Relaxed point defects in HfMgAg2O4 (C2/c)

Each is one defect in a periodic cell, named by the atoms that it adds and removes. Nearby atoms may have rearranged, and its site needn't be the most stable one. Unless it was free, the lattice is the bulk crystal's, which may come from another functional.

One interstitial Hf atom (Ag20Hf11Mg10O40, charge +3, atomic moments summing to 0.7 μB), loosely relaxed in r2SCAN:
81
Lattice="-8.0797 -3.1679 5.2279 3.3582 -3.1679 10.5035 -6.5058 9.5038 -0.0159" pbc="T T T"
Mg -6.994 7.096 1.274
Ag -3.874 1.984 1.441
Ag -3.885 5.895 1.403
O -1.666 -0.749 1.875
O -1.753 2.266 1.889
O -6.443 3.931 3.308
O -6.452 7.163 3.317
O -6.477 0.79 3.374
Hf -1.215 -0.879 3.93
Hf -7.621 2.361 3.875
Ag -4.411 3.98 3.861
Mg -7.704 5.597 3.893
Ag -10.938 7.069 3.87
Ag -4.473 7.163 3.945
Ag -4.489 0.714 3.964
O -9.006 0.794 4.442
O -2.415 3.976 4.423
O -2.47 0.756 4.499
O -8.957 3.864 4.545
O -8.962 7.143 4.489
O -7.158 -0.869 5.943
O -0.725 -0.73 5.946
O -7.157 2.465 5.947
O -13.73 5.553 5.921
O -7.223 5.569 5.928
Hf -9.928 0.779 6.15
Ag -5.106 -1.051 6.395
Hf -8.41 -2.404 6.533
Ag 1.282 -0.802 6.509
Hf -2.02 0.878 6.533
Ag -5.11 2.678 6.463
Hf -8.442 4.133 6.536
Ag -11.718 5.569 6.545
Ag -5.233 5.631 6.504
Mg -1.953 -2.365 6.556
Mg -1.953 3.936 6.56
Mg -7.057 0.786 6.918
O -3.205 -0.786 7.117
O -3.207 2.411 7.109
O -9.847 2.482 7.135
O -9.726 5.545 7.113
O -3.238 5.579 7.117
O -8.021 3.899 8.55
O -8.038 -2.385 8.559
O -1.505 -2.359 8.612
O -7.994 0.805 8.606
O -1.606 0.764 8.564
Ag 0.462 0.776 8.778
Hf -2.786 5.444 9.135
Ag -6.034 -2.392 9.169
Ag 0.486 -2.383 9.18
Hf -2.785 -0.892 9.167
Mg -9.256 -0.792 9.191
Hf -9.243 2.335 9.242
Mg -2.791 2.407 9.156
Ag -6.026 3.96 9.171
Mg -9.285 5.578 9.164
Ag -6.063 0.829 9.446
O -4.053 -2.377 9.724
O -4.031 0.756 9.743
O -10.524 3.911 9.741
O -4.052 3.993 9.732
O 2.496 -2.384 9.803
O -2.318 -3.974 11.219
O -8.811 -0.812 11.195
O -2.422 -0.786 11.219
O -8.824 2.407 11.216
O -2.41 2.391 11.194
Ag -0.32 -4.039 11.772
Mg -3.628 -2.404 11.775
Ag -6.834 -0.776 11.764
Hf -3.601 0.887 11.755
Hf -10.087 4.066 11.792
Ag -6.838 2.386 11.87
O -4.835 -3.968 12.386
O -4.854 -0.75 12.42
O -4.855 2.349 12.401
O -9.592 0.812 13.836
O -9.599 3.912 13.806
Mg -4.309 -3.975 14.404
Ag -7.606 0.755 14.415

O in place of one Ag atom (Ag19Hf10Mg10O41, charge +1, atomic moments summing to 1.8 μB), loosely relaxed in r2SCAN:
80
Lattice="-8.0797 -3.1679 5.2279 3.3582 -3.1679 10.5035 -6.5058 9.5038 -0.0159" pbc="T T T"
Ag -3.676 2.355 1.304
Ag -3.669 5.554 1.285
Mg -6.906 7.096 1.297
O -1.663 -0.79 1.887
O -1.674 2.377 1.858
O -6.44 3.91 3.312
O -6.422 7.13 3.339
O -6.441 0.801 3.377
Hf -1.126 -0.85 3.925
Ag -4.463 0.772 3.943
Hf -7.699 2.297 3.928
Ag -4.441 3.957 3.937
Mg -7.701 5.58 3.917
Ag -10.931 7.122 3.932
Ag -4.445 7.113 3.928
O -8.935 0.806 4.51
O -2.468 0.75 4.521
O -8.944 3.926 4.505
O -2.452 3.967 4.511
O -8.945 7.158 4.494
O -7.211 -0.811 5.981
O -0.739 -0.744 5.989
O -7.225 2.418 5.956
O -7.226 5.532 5.96
O -13.713 5.585 5.951
Mg -1.989 -2.393 6.538
Mg -8.484 0.767 6.542
Hf -1.999 0.904 6.501
Hf -8.474 4.042 6.539
Ag -5.234 5.566 6.53
Hf -8.469 -2.296 6.601
Ag -5.235 -0.777 6.559
Ag 1.266 -0.771 6.608
Ag -5.226 2.382 6.58
Mg -1.979 3.953 6.565
Ag -11.719 5.573 6.596
O -9.742 2.427 7.125
O -3.235 2.373 7.149
O -9.721 5.53 7.13
O -3.235 -0.737 7.17
O -3.23 5.598 7.152
O -8.088 -2.415 8.57
O -1.529 -2.369 8.622
O -8.02 0.814 8.578
O -1.477 0.789 8.577
O -8 3.909 8.575
O -5.26 -2.566 8.867
Mg -9.241 -0.78 9.142
Hf -2.626 -0.762 9.145
Ag -6.024 0.785 9.145
Mg -9.182 5.506 9.147
Ag 0.49 -2.399 9.174
Hf -9.28 2.279 9.156
Mg -2.766 2.432 9.175
Ag -5.995 3.937 9.202
Hf -2.757 5.483 9.2
O -4.09 -2.409 9.588
O -4.008 0.722 9.744
O -10.522 3.93 9.742
O 2.495 -2.413 9.788
O -4.001 3.981 9.765
O -2.326 -3.934 11.197
O -8.816 -0.79 11.206
O -2.36 -0.838 11.189
O -2.304 2.317 11.212
O -8.814 2.431 11.191
Ag -0.317 -3.949 11.79
Ag -6.83 -0.769 11.795
Hf -3.594 0.866 11.79
Ag -6.81 2.39 11.808
Hf -10.074 4.047 11.782
Mg -3.533 -2.412 11.897
O -4.808 -3.961 12.38
O -4.811 -0.785 12.387
O -4.813 2.349 12.376
O -9.583 0.823 13.832
O -9.576 3.936 13.811
Mg -4.342 -3.947 14.449
Ag -7.554 -2.373 14.439
Ag -7.598 0.805 14.412

O in place of one Ag atom (Ag19Hf10Mg10O41, charge -1), loosely relaxed in r2SCAN:
80
Lattice="-8.0797 -3.1679 5.2279 3.3582 -3.1679 10.5035 -6.5058 9.5038 -0.0159" pbc="T T T"
Ag -3.691 2.381 1.278
Mg -6.913 7.102 1.3
O -1.661 -0.793 1.88
O -1.693 2.371 1.857
O -6.439 3.914 3.339
O -6.428 7.136 3.337
O -6.448 0.802 3.368
Hf -1.132 -0.84 3.924
Ag -4.446 0.766 3.93
Hf -7.712 2.291 3.918
Mg -7.697 5.583 3.912
Ag -10.932 7.108 3.931
Ag -4.434 7.086 3.894
Ag -4.431 3.93 3.952
O -8.977 0.817 4.486
O -2.444 0.752 4.536
O -8.947 3.926 4.504
O -2.432 3.955 4.513
O -8.935 7.152 4.482
O -7.257 -0.81 5.943
O -7.237 2.407 5.949
O -13.738 5.586 5.933
O -0.698 -0.755 5.967
O -7.232 5.527 5.959
Mg -1.986 -2.385 6.534
Ag -5.241 -0.785 6.461
Mg -8.502 0.758 6.529
Ag -11.731 2.4 6.52
Hf -8.483 4.042 6.534
Ag -5.236 5.556 6.522
Hf -8.479 -2.294 6.588
Hf -1.955 0.873 6.564
Ag -5.225 2.37 6.575
Mg -1.974 3.926 6.561
Ag -11.734 5.565 6.559
O -3.212 -0.729 7.042
O -9.728 2.41 7.128
O -3.222 2.361 7.128
O -9.733 5.512 7.116
O -3.23 5.568 7.14
O -8.082 -2.418 8.548
O -1.583 -2.345 8.586
O -1.572 0.71 8.606
O -8.021 0.788 8.564
O -8.006 3.908 8.572
O -4.85 -1.722 9.015
Hf -2.955 -0.903 9.119
Mg -9.215 5.511 9.143
Ag 0.431 -2.379 9.158
Mg -9.246 -0.803 9.154
Ag -6.03 0.789 9.162
Ag 0.449 0.751 9.205
Hf -9.256 2.26 9.163
Mg -2.759 2.394 9.181
Ag -5.999 3.921 9.193
Hf -2.777 5.466 9.191
O -10.511 3.882 9.749
O 2.457 -2.436 9.771
O -4.016 0.839 9.784
O -4.008 3.966 9.763
O -3.997 -2.599 9.903
O -2.305 -3.988 11.225
O -8.791 -0.796 11.206
O -2.356 -0.782 11.177
O -8.802 2.407 11.2
O -2.283 2.371 11.237
Ag -6.789 -3.953 11.838
Ag -0.303 -3.974 11.78
Ag -6.802 -0.775 11.776
Hf -3.53 0.874 11.793
Ag -6.792 2.373 11.817
Hf -10.075 4.034 11.783
Mg -3.53 -2.406 11.875
O -4.801 -3.993 12.42
O -4.799 -0.757 12.393
O -4.796 2.348 12.385
O -9.598 0.803 13.829
O -9.588 3.907 13.816
Mg -4.365 -3.954 14.439
Ag -7.602 0.781 14.393

O in place of one Ag atom (Ag19Hf10Mg10O41, charge -3), loosely relaxed in r2SCAN:
80
Lattice="-8.0797 -3.1679 5.2279 3.3582 -3.1679 10.5035 -6.5058 9.5038 -0.0159" pbc="T T T"
Ag -3.709 2.348 1.236
Ag -3.644 5.534 1.31
Mg -6.859 7.093 1.315
O -1.716 2.326 1.836
O -1.608 -0.818 1.879
O -6.452 0.8 3.339
O -6.435 3.904 3.368
O -6.386 7.13 3.353
Ag -4.417 0.784 3.846
Hf -1.119 -0.844 3.924
Hf -7.713 2.282 3.916
Mg -1.187 2.342 3.912
Mg -7.672 5.565 3.914
Ag -10.903 7.101 3.928
Ag -4.406 7.088 3.929
Ag -4.43 3.922 3.963
O -2.422 0.738 4.514
O -9.014 0.824 4.451
O -8.956 3.92 4.5
O -2.44 3.947 4.518
O -8.896 7.13 4.468
O -7.317 -0.787 5.869
O -0.62 -0.75 5.931
O -7.259 2.386 5.946
O -13.701 5.598 5.947
O -7.224 5.493 5.962
Ag -5.192 -0.624 6.187
Mg -1.951 -2.415 6.548
Mg -8.539 0.745 6.508
Hf -8.558 4.061 6.545
Hf -8.431 -2.307 6.562
Hf -1.931 0.821 6.606
Ag -5.243 2.358 6.569
Mg -1.984 3.889 6.565
Ag -5.231 5.521 6.551
O -3.109 -0.798 6.922
O -3.232 2.326 7.114
O -9.739 2.395 7.137
O -9.761 5.485 7.124
O -3.22 5.529 7.166
Ag -5.41 -3.162 7.555
O -5.197 -1.087 8.419
O -8.069 -2.424 8.534
O -8.086 0.755 8.525
O -1.596 -2.33 8.556
O -1.605 0.72 8.607
O -8.003 3.89 8.578
Hf -3.297 -1.008 9.048
Ag 0.395 -2.359 9.149
Ag 0.402 0.735 9.19
Ag -6.098 0.84 9.197
Hf -9.224 2.245 9.181
Mg -2.755 2.354 9.189
Ag -5.982 3.865 9.204
Hf -2.731 5.442 9.246
Mg -9.165 5.542 9.201
O 2.441 -2.475 9.751
O -4.029 0.858 9.84
O -10.498 3.841 9.779
O -3.982 3.94 9.776
O -3.898 -2.648 9.941
O -8.792 -0.815 11.187
O -2.371 -0.786 11.197
O -8.792 2.345 11.217
O -2.193 -4.133 11.314
O -2.257 2.37 11.254
Ag -6.799 -0.786 11.744
Ag -0.223 -4.054 11.814
Ag -6.729 -3.949 11.803
Mg -3.468 -2.454 11.816
Hf -3.489 0.838 11.791
Ag -6.756 2.333 11.812
Hf -10.057 3.985 11.801
O -4.764 -4.027 12.423
O -4.815 -0.739 12.407
O -4.758 2.35 12.403
O -9.589 0.767 13.827
O -9.572 3.873 13.839
Mg -4.392 -3.964 14.414
Ag -7.591 0.742 14.357

O in place of one Ag atom (Ag19Hf10Mg10O41, charge -2, atomic moments summing to 0.9 μB), loosely relaxed in r2SCAN:
80
Lattice="-8.0797 -3.1679 5.2279 3.3582 -3.1679 10.5035 -6.5058 9.5038 -0.0159" pbc="T T T"
Ag -3.703 2.369 1.245
Ag -3.655 5.554 1.302
Mg -6.886 7.085 1.312
O -1.711 2.352 1.842
O -1.629 -0.808 1.884
O -6.434 3.906 3.349
O -6.406 7.134 3.347
O -6.441 0.8 3.364
Hf -1.127 -0.838 3.927
Ag -4.423 0.784 3.893
Hf -7.706 2.289 3.928
Mg -1.191 2.357 3.918
Mg -7.681 5.57 3.91
Ag -10.914 7.092 3.937
Ag -4.421 7.09 3.924
Ag -4.429 3.931 3.952
O -8.992 0.822 4.475
O -2.429 0.751 4.531
O -8.951 3.922 4.512
O -2.441 3.955 4.518
O -8.913 7.139 4.477
O -7.273 -0.79 5.919
O -0.646 -0.752 5.95
O -13.735 5.591 5.946
O -7.241 2.401 5.959
O -7.22 5.511 5.958
Ag -5.199 -0.64 6.301
Mg -1.957 -2.399 6.539
Mg -8.527 0.76 6.522
Ag -5.228 5.542 6.542
Hf -8.465 -2.296 6.579
Hf -1.908 0.851 6.6
Ag -5.224 2.387 6.573
Mg -1.981 3.911 6.568
Hf -8.523 4.062 6.552
O -3.158 -0.747 6.944
O -3.219 2.338 7.123
O -9.739 2.411 7.137
O -9.722 5.508 7.139
Ag -11.872 6.034 7.107
O -3.222 5.545 7.162
O -5.108 -1.418 8.375
O -8.08 -2.415 8.543
O -8.065 0.772 8.543
O -1.592 -2.318 8.569
O -1.589 0.706 8.61
O -8.004 3.898 8.589
Hf -3.165 -1.007 9.066
Ag 0.411 -2.354 9.157
Ag -6.074 0.743 9.155
Ag 0.423 0.742 9.205
Hf -9.246 2.26 9.177
Mg -2.76 2.355 9.184
Ag -5.991 3.882 9.203
Hf -2.752 5.444 9.225
Mg -9.209 5.541 9.201
O 2.451 -2.454 9.767
O -4.041 0.801 9.799
O -10.507 3.867 9.778
O -3.995 3.94 9.771
O -3.932 -2.591 9.951
O -8.782 -0.791 11.192
O -2.359 -0.781 11.181
O -8.796 2.369 11.212
O -2.278 2.359 11.239
O -2.225 -4.085 11.297
Ag -6.748 -3.952 11.826
Ag -0.249 -4.026 11.808
Mg -3.492 -2.435 11.843
Ag -6.797 -0.78 11.776
Hf -3.505 0.837 11.786
Ag -6.773 2.346 11.816
Hf -10.06 4.007 11.806
O -4.775 -4.014 12.436
O -4.806 -0.756 12.413
O -4.777 2.337 12.39
O -9.59 0.78 13.836
O -9.576 3.884 13.847
Mg -4.374 -3.958 14.433
Ag -7.593 0.757 14.382

O in place of one Mg atom (Ag20Hf10Mg9O41, charge -2), loosely relaxed in r2SCAN:
80
Lattice="-8.0797 -3.1679 5.2279 3.3582 -3.1679 10.5035 -6.5058 9.5038 -0.0159" pbc="T T T"
Ag -3.698 5.595 1.288
Mg -6.902 7.103 1.305
Ag -3.674 2.362 1.361
O -1.619 -0.802 1.912
O -1.776 2.147 2.021
O -6.411 0.802 3.336
O -6.432 3.937 3.33
O -6.424 7.126 3.363
Hf -1.167 -0.879 3.93
Ag -4.424 0.774 3.923
Mg -7.682 5.568 3.948
Ag -10.927 7.099 3.932
Ag -4.427 7.109 3.922
Hf -7.645 2.282 4.019
Ag -4.433 3.967 3.957
O -8.956 3.904 4.503
O -2.449 3.964 4.535
O -8.939 7.159 4.498
O -2.431 0.728 4.567
O -8.555 0.877 5.195
O -6.993 -1.15 5.883
O -7.005 2.801 5.907
O -0.694 -0.746 5.986
O -13.751 5.504 5.951
O -7.257 5.614 5.977
Ag -5.127 -0.864 6.528
Ag -5.252 5.585 6.538
Mg -1.96 -2.384 6.574
Hf -8.471 -2.23 6.561
Hf -1.953 0.877 6.567
Ag -5.125 2.497 6.568
Hf -8.485 4.039 6.554
Ag -11.728 5.556 6.565
O -9.719 5.6 7.137
O -3.174 -0.763 7.162
O -3.181 2.369 7.152
O -9.858 2.644 7.205
O -3.232 5.577 7.157
O -7.995 -2.428 8.607
O -1.499 -2.34 8.643
O -1.616 0.78 8.637
O -8.009 3.931 8.595
O -7.996 0.781 8.802
Ag 0.353 0.801 9.06
Hf -9.255 2.247 9.096
Ag -5.999 -2.408 9.209
Ag 0.499 -2.384 9.187
Hf -2.788 -0.887 9.205
Mg -9.255 -0.765 9.164
Ag -6.018 0.754 9.183
Mg -2.793 2.404 9.191
Ag -6.014 3.949 9.195
Hf -2.755 5.467 9.208
Mg -9.259 5.552 9.171
O -4.024 3.969 9.747
O -4.012 -2.378 9.792
O 2.503 -2.401 9.786
O -4.032 0.747 9.778
O -10.51 3.932 9.769
O -2.267 -3.976 11.231
O -8.779 -0.821 11.241
O -2.296 -0.744 11.218
O -8.805 2.4 11.199
O -2.316 2.355 11.211
Ag -6.757 -3.975 11.804
Ag -0.269 -3.954 11.797
Mg -3.547 -2.408 11.833
Ag -6.766 -0.771 11.771
Mg -10.029 0.779 11.788
Hf -3.568 0.871 11.824
Ag -6.801 2.385 11.812
Hf -10.027 4.017 11.769
O -4.76 -4.008 12.348
O -4.761 -0.736 12.397
O -4.805 2.37 12.401
O -9.591 0.806 13.838
O -9.564 3.883 13.806
O -5.718 -2.449 14.3
Ag -7.597 0.778 14.402
Mg -4.237 -3.958 14.474

O in place of one Mg atom (Ag20Hf10Mg9O41, charge -4), loosely relaxed in r2SCAN:
80
Lattice="-8.0797 -3.1679 5.2279 3.3582 -3.1679 10.5035 -6.5058 9.5038 -0.0159" pbc="T T T"
O -5.751 8.555 0.937
Ag -3.679 2.312 1.343
Ag -3.735 5.628 1.252
Mg -7.039 7.127 1.279
O -1.732 -0.834 1.97
O -1.792 2.041 1.991
O -6.479 3.994 3.302
O -6.427 0.856 3.385
O -6.475 7.128 3.392
Hf -1.198 -0.837 3.889
Ag -4.433 0.796 3.938
Mg -1.224 2.396 3.902
Ag -4.491 3.974 3.922
Ag -10.863 7.12 3.932
Ag -4.478 7.128 3.89
Hf -7.718 2.321 3.992
Mg -7.712 5.609 3.953
O -8.962 3.997 4.494
O -2.519 3.958 4.487
O -2.445 0.756 4.587
O -8.908 7.195 4.573
O -6.584 -2.176 5.035
O -7.112 2.719 5.874
O -0.7 -0.7 6.024
O -7.24 5.618 5.999
O -7.41 -0.315 6.326
Hf -8.219 -2.091 6.522
Hf -8.499 4.077 6.548
Mg -1.965 -2.34 6.577
Ag -5.352 -0.569 6.606
Hf -1.969 0.898 6.588
Ag -5.2 2.471 6.583
Ag -11.769 5.572 6.623
Ag -5.254 5.604 6.6
O -9.861 2.643 7.101
O -9.727 5.63 7.132
O -3.263 -0.709 7.17
O -3.22 2.397 7.16
O -3.262 5.626 7.202
O -7.988 -2.402 8.624
O -1.522 -2.304 8.631
O -1.559 0.785 8.64
O -8.008 3.924 8.563
O -8.04 0.776 8.866
Hf -9.303 2.227 9.03
Ag -6.01 -2.367 9.234
Ag 0.475 -2.366 9.242
Hf -2.802 -0.841 9.193
Ag -6.047 0.781 9.18
Ag 0.439 0.806 9.201
Mg -2.816 2.516 9.193
Ag -5.977 4.03 9.177
Mg -9.271 5.582 9.151
O -10.545 3.952 9.65
O -3.988 4.1 9.74
O 2.459 -2.351 9.822
O -4.029 -2.338 9.795
O -4.041 0.794 9.757
O -8.873 2.39 11.039
O -2.331 -3.945 11.175
O -2.328 -0.719 11.224
O -2.366 2.362 11.219
O -8.826 -0.778 11.255
Hf -10.122 4.012 11.684
Ag -0.339 -3.941 11.796
Ag -6.819 -0.748 11.792
Mg -10.07 0.832 11.812
Hf -3.613 0.9 11.809
Ag -6.893 2.41 11.757
Ag -6.768 -3.932 11.905
Mg -3.549 -2.402 11.853
O -4.799 -0.738 12.382
O -4.883 2.372 12.381
O -4.75 -3.985 12.482
O -9.203 3.531 13.323
O -9.595 0.824 13.877
Ag -7.604 0.822 14.397
Mg -4.321 -3.815 14.62
Hf -10.604 2.53 14.558
O -5.652 -2.277 14.744

O in place of one Mg atom (Ag20Hf10Mg9O41, charge -1, atomic moments summing to 0.9 μB), loosely relaxed in r2SCAN:
80
Lattice="-8.0797 -3.1679 5.2279 3.3582 -3.1679 10.5035 -6.5058 9.5038 -0.0159" pbc="T T T"
Ag -3.69 2.374 1.35
Ag -3.694 5.588 1.293
Mg -6.896 7.112 1.306
O -1.615 -0.777 1.902
O -1.787 2.161 2.007
O -6.429 3.927 3.331
O -6.42 0.787 3.37
O -6.425 7.133 3.354
Hf -1.16 -0.872 3.931
Ag -4.421 0.771 3.931
Mg -7.688 5.577 3.943
Ag -10.918 7.094 3.91
Ag -4.428 7.113 3.912
Hf -7.575 2.316 4.035
Ag -4.423 3.964 3.955
O -8.951 3.867 4.508
O -2.443 3.961 4.528
O -8.94 7.169 4.49
O -2.424 0.735 4.558
O -8.569 0.838 5.305
O -7.052 -1.014 5.84
O -6.99 2.808 5.918
O -13.74 5.558 5.943
O -0.694 -0.746 5.985
O -7.26 5.62 5.965
Hf -8.506 -2.221 6.546
Ag -5.168 -0.853 6.518
Ag -5.254 5.582 6.53
Mg -1.967 -2.374 6.567
Hf -1.954 0.872 6.56
Ag -5.12 2.477 6.598
Hf -8.479 4.061 6.559
Ag -11.727 5.58 6.557
O -9.727 5.602 7.133
O -3.203 -0.754 7.158
O -3.171 2.365 7.16
O -9.838 2.628 7.176
O -3.233 5.571 7.153
O -7.995 -2.417 8.575
O -1.503 -2.342 8.635
O -1.599 0.764 8.633
O -8.013 3.932 8.59
O -7.993 0.772 8.772
Ag 0.363 0.799 9.144
Hf -9.25 2.234 9.081
Ag -6.006 -2.4 9.202
Ag 0.494 -2.39 9.178
Hf -2.793 -0.895 9.202
Mg -9.252 -0.766 9.164
Ag -6.015 0.757 9.159
Mg -2.781 2.4 9.196
Ag -6.012 3.945 9.2
Hf -2.759 5.453 9.194
Mg -9.265 5.557 9.173
O -10.512 3.925 9.75
O -4.023 -2.378 9.793
O 2.505 -2.396 9.768
O -4.032 0.745 9.777
O -4.017 3.969 9.76
O -2.276 -3.979 11.235
O -8.77 -0.828 11.244
O -2.315 -0.75 11.223
O -2.317 2.346 11.222
O -8.803 2.398 11.185
Hf -10.031 4.001 11.739
Ag -6.763 -3.978 11.808
Ag -0.274 -3.954 11.795
Mg -3.549 -2.411 11.835
Ag -6.767 -0.781 11.796
Mg -10.02 0.774 11.782
Hf -3.588 0.87 11.815
Ag -6.8 2.382 11.802
O -4.765 -4.009 12.368
O -4.768 -0.75 12.439
O -4.808 2.37 12.405
O -9.582 0.804 13.843
O -9.552 3.864 13.787
Mg -4.206 -4.029 14.385
Ag -7.59 0.77 14.405
O -5.687 -2.465 14.463

O in place of one Mg atom (Ag20Hf10Mg9O41, charge -3, atomic moments summing to 0.9 μB), loosely relaxed in r2SCAN:
80
Lattice="-8.0797 -3.1679 5.2279 3.3582 -3.1679 10.5035 -6.5058 9.5038 -0.0159" pbc="T T T"
Ag -3.691 2.337 1.347
Ag -3.732 5.619 1.26
Mg -7.005 7.129 1.28
O -1.674 -0.766 1.938
O -1.798 2.074 2.001
O -6.474 3.992 3.306
O -6.437 0.851 3.385
O -6.471 7.137 3.379
Hf -1.191 -0.84 3.91
Ag -4.442 0.8 3.935
Mg -1.217 2.401 3.92
Ag -4.483 3.978 3.931
Mg -7.705 5.604 3.949
Ag -10.857 7.104 3.896
Ag -4.473 7.124 3.894
Hf -7.719 2.323 3.987
O -8.963 3.991 4.499
O -2.504 3.967 4.496
O -2.449 0.753 4.581
O -8.917 7.193 4.553
O -6.58 -1.975 5.088
O -7.121 2.687 5.883
O -0.707 -0.707 6.007
O -7.244 5.613 5.993
O -13.806 5.418 6.107
O -7.405 -0.411 6.314
Mg -1.97 -2.351 6.578
Hf -8.349 -2.182 6.551
Ag -5.313 -0.596 6.626
Hf -1.972 0.903 6.589
Ag -5.2 2.479 6.578
Mg -1.993 3.994 6.58
Hf -8.498 4.068 6.551
Ag -11.755 5.56 6.621
Ag -5.257 5.601 6.589
O -9.862 2.639 7.123
O -9.726 5.621 7.133
O -3.246 -0.713 7.17
O -3.225 2.395 7.156
O -3.265 5.62 7.203
O -7.986 -2.409 8.624
O -1.521 -2.308 8.63
O -1.557 0.787 8.636
O -8.006 3.927 8.572
O -8.03 0.774 8.813
Hf -9.29 2.235 9.042
Ag -6.005 -2.372 9.236
Ag 0.472 -2.374 9.216
Hf -2.798 -0.842 9.195
Ag -6.047 0.792 9.201
Ag 0.437 0.813 9.199
Mg -2.812 2.5 9.19
Ag -5.979 4.025 9.177
Mg -9.265 5.582 9.157
O -10.542 3.951 9.675
O -3.986 4.101 9.729
O 2.461 -2.372 9.811
O -4.023 -2.343 9.797
O -4.04 0.794 9.759
O -8.861 2.393 11.073
O -2.32 -3.959 11.198
O -8.822 -0.78 11.248
O -2.33 -0.717 11.224
O -2.361 2.369 11.216
Hf -10.111 4.009 11.694
Ag -0.318 -3.926 11.8
Ag -6.818 -0.75 11.794
Hf -3.609 0.903 11.814
Ag -6.873 2.41 11.761
Ag -6.776 -3.934 11.885
Mg -3.546 -2.397 11.851
O -4.8 -0.733 12.382
O -4.868 2.391 12.377
O -4.761 -3.988 12.46
O -9.269 3.569 13.423
O -9.601 0.823 13.87
Ag -7.607 0.816 14.401
Mg -4.384 -3.819 14.54
Hf -10.64 2.488 14.536
O -5.656 -2.281 14.756

O in place of one Hf atom (Ag20Hf9Mg10O41, charge -2), loosely relaxed in r2SCAN:
80
Lattice="-8.0797 -3.1679 5.2279 3.3582 -3.1679 10.5035 -6.5058 9.5038 -0.0159" pbc="T T T"
Ag -3.504 2.207 1.169
Mg -6.901 7.174 1.3
O -1.467 2.408 1.879
O -1.78 -0.964 1.973
O -6.49 0.769 3.383
O -6.41 3.898 3.353
O -6.419 7.124 3.359
Hf -1.152 -0.808 3.829
Ag -4.483 0.742 3.922
Hf -7.705 2.304 3.9
Ag -4.388 3.908 3.936
Mg -7.696 5.615 3.926
Ag -10.917 7.141 3.947
Ag -4.435 7.113 3.919
O -2.479 0.782 4.511
O -8.997 0.859 4.497
O -8.948 3.935 4.506
O -2.38 3.94 4.463
O -8.935 7.145 4.543
O -7.233 2.427 5.943
O -13.616 5.394 5.874
O -7.44 -0.763 5.964
O -0.806 -0.779 6.042
O -7.208 5.521 5.973
Mg -1.998 -2.369 6.541
O -8.497 -1.642 6.535
Mg -8.485 0.903 6.539
Hf -1.998 0.858 6.521
Ag -11.726 2.411 6.506
Hf -8.482 4.083 6.541
Ag -5.191 5.549 6.517
Ag 1.236 -0.784 6.558
Ag -5.234 2.384 6.573
Mg -1.982 3.938 6.583
Ag -11.72 5.522 6.558
Ag -5.403 -0.939 6.682
O -3.256 2.35 7.133
O -9.727 2.43 7.134
O -9.731 5.542 7.137
O -3.168 5.545 7.06
O -3.319 -0.732 7.171
O -1.548 -2.359 8.593
O -1.541 0.763 8.584
O -7.967 0.851 8.572
O -8.004 3.934 8.563
O -7.974 -2.433 9.023
Ag 0.454 -2.399 9.05
Hf -2.769 -0.863 9.174
Mg -9.106 -0.805 9.199
Ag -5.986 0.803 9.162
Ag 0.454 0.808 9.195
Hf -9.246 2.309 9.186
Mg -2.75 2.441 9.165
Ag -5.999 3.955 9.184
Mg -9.267 5.573 9.179
Ag -5.991 -2.393 9.304
O 2.44 -2.438 9.318
Hf -2.796 5.53 9.29
O -10.5 3.919 9.74
O -3.991 -2.355 9.77
O -4 0.757 9.798
O -4.021 3.953 9.753
O -2.298 -3.982 11.211
O -2.245 -0.768 11.221
O -2.268 2.348 11.211
O -8.763 2.433 11.182
O -8.824 -0.786 11.272
Ag -0.316 -4.008 11.787
Mg -3.522 -2.409 11.799
Ag -6.807 -0.778 11.799
Hf -3.49 0.887 11.812
Ag -6.763 2.4 11.83
Hf -10.079 4.033 11.819
O -4.809 -3.939 12.302
O -4.77 -0.756 12.381
O -4.769 2.317 12.399
O -9.604 0.824 13.792
O -9.566 3.958 13.817
Mg -4.513 -3.974 14.378
Ag -7.62 0.813 14.383
